Relaxed crystal structures

CoGaAl (Pnma), relaxed in r2SCAN:
{"group": "Pnma", "cell": {"a": 7.764, "b": 4.02, "c": 5.644}, "sites": [["Co", "4c", 0.1134, 0.25, 0.0012], ["Ga", "4c", 0.3608, 0.25, 0.2532], ["Al", "4c", 0.3571, 0.25, 0.7427]]}

CuAgAl (P4/nmm), relaxed in r2SCAN:
{"group": "P4/nmm", "origin": 2, "cell": {"a": 3.179, "c": 8.682}, "sites": [["Al", "2c", 0.25, 0.25, 0.0914], ["Cu", "2c", 0.25, 0.25, 0.7792], ["Ag", "2c", 0.25, 0.25, 0.3999]]}

Ag2Al (P4/nmm), relaxed in r2SCAN:
{"group": "P4/nmm", "origin": 2, "cell": {"a": 2.875, "c": 12.19}, "sites": [["Al", "2c", 0.25, 0.25, 0.0803], ["Ag", "2c", 0.25, 0.25, 0.76], ["Ag", "2c", 0.25, 0.25, 0.4148]]}

AgHgAl (P-3m1), relaxed in r2SCAN:
{"group": "P-3m1", "cell": {"a": 3.078, "c": 13.819}, "sites": [["Al", "2d", "1/3", "2/3", 0.0768], ["Ag", "2c", 0, 0, 0.2251], ["Hg", "2d", "1/3", "2/3", 0.5983]]}

NiAgAl (P4mm), relaxed in r2SCAN:
{"group": "P4mm", "cell": {"a": 2.874, "c": 19.808}, "sites": [["Ni", "1a", 0, 0, 0], ["Al", "1b", 0.5, 0.5, 0.0664], ["Ni", "1a", 0, 0, 0.14], ["Al", "1b", 0.5, 0.5, 0.2107], ["Ni", "1a", 0, 0, 0.2823], ["Al", "1b", 0.5, 0.5, 0.3544], ["Ni", "1a", 0, 0, 0.4269], ["Al", "1b", 0.5, 0.5, 0.4977], ["Ag", "1a", 0, 0, 0.5935], ["Ag", "1b", 0.5, 0.5, 0.7002], ["Ag", "1a", 0, 0, 0.8048], ["Ag", "1b", 0.5, 0.5, 0.9097]]}

PdHgAl (P4mm), relaxed in r2SCAN:
{"group": "P4mm", "cell": {"a": 3.031, "c": 11.191}, "sites": [["Pd", "1a", 0, 0, 0], ["Al", "1b", 0.5, 0.5, 0.1271], ["Pd", "1a", 0, 0, 0.2682], ["Al", "1b", 0.5, 0.5, 0.4032], ["Hg", "1a", 0, 0, 0.5935], ["Hg", "1b", 0.5, 0.5, 0.8164]]}

TiAgAl (P2/m), relaxed in r2SCAN:
{"group": "P2/m", "cell": {"a": 4.988, "b": 2.845, "c": 13.978, "beta": 91.08}, "sites": [["Ti", "2m", 0.1664, 0, 0.0833], ["Al", "2n", 0.6673, 0.5, 0.0819], ["Ti", "2m", 0.4914, 0, 0.243], ["Al", "2n", -0.0049, 0.5, 0.2489], ["Ag", "2m", 0.8338, 0, 0.4107], ["Ag", "2n", 0.332, 0.5, 0.4153]]}

HfHgAl (P2/m), relaxed in r2SCAN:
{"group": "P2/m", "cell": {"a": 5.194, "b": 3.085, "c": 14.993, "beta": 91.41}, "sites": [["Hf", "2m", 0.1758, 0, 0.0799], ["Al", "2n", 0.6746, 0.5, 0.0816], ["Hf", "2m", 0.5241, 0, 0.2429], ["Al", "2n", 1.0057, 0.5, 0.2319], ["Hg", "2m", 0.8022, 0, 0.4228], ["Hg", "2n", 0.2983, 0.5, 0.3943]]}

TaAgAl (P2/m), relaxed in r2SCAN:
{"group": "P2/m", "cell": {"a": 5.012, "b": 2.849, "c": 21.171, "beta": 91.09}, "sites": [["Ta", "2m", 0.1658, 0, 0.0548], ["Al", "2n", 0.6652, 0.5, 0.0553], ["Ta", "2m", 0.4904, 0, 0.1663], ["Al", "2n", 0.991, 0.5, 0.1645], ["Ta", "2m", 0.8243, 0, 0.2719], ["Al", "2n", 0.323, 0.5, 0.2776], ["Ag", "2m", 0.1538, 0, 0.3866], ["Ag", "2n", 0.6529, 0.5, 0.3862], ["Ag", "1g", 0.5, 0, 0.5], ["Ag", "1f", 0, 0.5, 0.5]]}

TaAgAl (P2/m), relaxed in r2SCAN:
{"group": "P2/m", "cell": {"a": 5.027, "b": 2.839, "c": 28.24, "beta": 91.66}, "sites": [["Ta", "2m", 0.1645, 0, 0.0414], ["Al", "2n", 0.6645, 0.5, 0.0412], ["Ta", "2m", 0.4975, 0, 0.1237], ["Al", "2n", 0.997, 0.5, 0.124], ["Ta", "2m", 0.8257, 0, 0.2072], ["Al", "2n", 0.3262, 0.5, 0.206], ["Ta", "2m", 0.1617, 0, 0.2865], ["Al", "2n", 0.6606, 0.5, 0.2908], ["Ag", "2m", 0.491, 0, 0.3724], ["Ag", "2n", 0.99, 0.5, 0.3725], ["Ag", "2m", 0.8303, 0, 0.4577], ["Ag", "2n", 0.3311, 0.5, 0.457]]}

MgHgAl (P-3m1), relaxed in r2SCAN:
{"group": "P-3m1", "cell": {"a": 3.187, "c": 13.921}, "sites": [["Al", "2d", "1/3", "2/3", 0.0749], ["Mg", "2d", "1/3", "2/3", 0.759], ["Hg", "2d", "1/3", "2/3", 0.4075]]}

CuAgAl (P2/m), relaxed in r2SCAN:
{"group": "P2/m", "cell": {"a": 4.532, "b": 2.82, "c": 28.672, "beta": 71.98}, "sites": [["Cu", "2m", 0.2388, 0, 0.0388], ["Al", "2n", 0.7266, 0.5, 0.0378], ["Cu", "2m", 0.4637, 0, 0.1134], ["Al", "2n", -0.0216, 0.5, 0.1158], ["Cu", "2m", 0.9303, 0, 0.193], ["Al", "2n", 0.4325, 0.5, 0.1898], ["Cu", "2m", 0.1751, 0, 0.2617], ["Al", "2n", 0.6598, 0.5, 0.2753], ["Ag", "2m", 0.501, 0, 0.3716], ["Ag", "2n", 0.058, 0.5, 0.342], ["Ag", "2m", 0.8764, 0, 0.4354], ["Ag", "2n", 0.3108, 0.5, 0.4689]]}

TaAgAl (P2/m), relaxed in r2SCAN:
{"group": "P2/m", "cell": {"a": 5.028, "b": 2.837, "c": 42.373, "beta": 91.73}, "sites": [["Ta", "2m", 0.1648, 0, 0.0275], ["Al", "2n", 0.6646, 0.5, 0.0275], ["Ta", "2m", 0.4954, 0, 0.0826], ["Al", "2n", 0.9953, 0.5, 0.0826], ["Ta", "2m", 0.8249, 0, 0.1377], ["Al", "2n", 0.3249, 0.5, 0.1376], ["Ta", "2m", 0.1575, 0, 0.1926], ["Al", "2n", 0.6568, 0.5, 0.1928], ["Ta", "2m", 0.4863, 0, 0.2482], ["Al", "2n", 0.9867, 0.5, 0.2474], ["Ta", "2m", 0.8236, 0, 0.301], ["Al", "2n", 0.3222, 0.5, 0.304], ["Ag", "2m", 0.1526, 0, 0.3584], ["Ag", "2n", 0.652, 0.5, 0.3583], ["Ag", "2m", 0.4923, 0, 0.4151], ["Ag", "2n", 0.9927, 0.5, 0.4149], ["Ag", "2m", 0.8311, 0, 0.4715], ["Ag", "2n", 0.3302, 0.5, 0.472]]}

TaAgAl (P4/nmm), relaxed in r2SCAN:
{"group": "P4/nmm", "origin": 2, "cell": {"a": 2.837, "c": 25.017}, "sites": [["Ta", "2c", 0.25, 0.25, 0.0469], ["Al", "2c", 0.25, 0.25, 0.8704], ["Ta", "2c", 0.25, 0.25, 0.2128], ["Al", "2c", 0.25, 0.25, 0.7062], ["Ag", "2c", 0.25, 0.25, 0.3717], ["Ag", "2c", 0.25, 0.25, 0.5419]]}

TaAgAl (Cmme), relaxed in r2SCAN:
{"group": "Cmme", "cell": {"a": 4.12, "b": 3.893, "c": 25.113}, "sites": [["Ta", "4g", 0, 0.25, 0.0467], ["Al", "4g", 0, 0.25, 0.8707], ["Ta", "4g", 0, 0.25, 0.2125], ["Al", "4g", 0, 0.25, 0.7065], ["Ag", "4g", 0, 0.25, 0.3715], ["Ag", "4g", 0, 0.25, 0.5419]]}
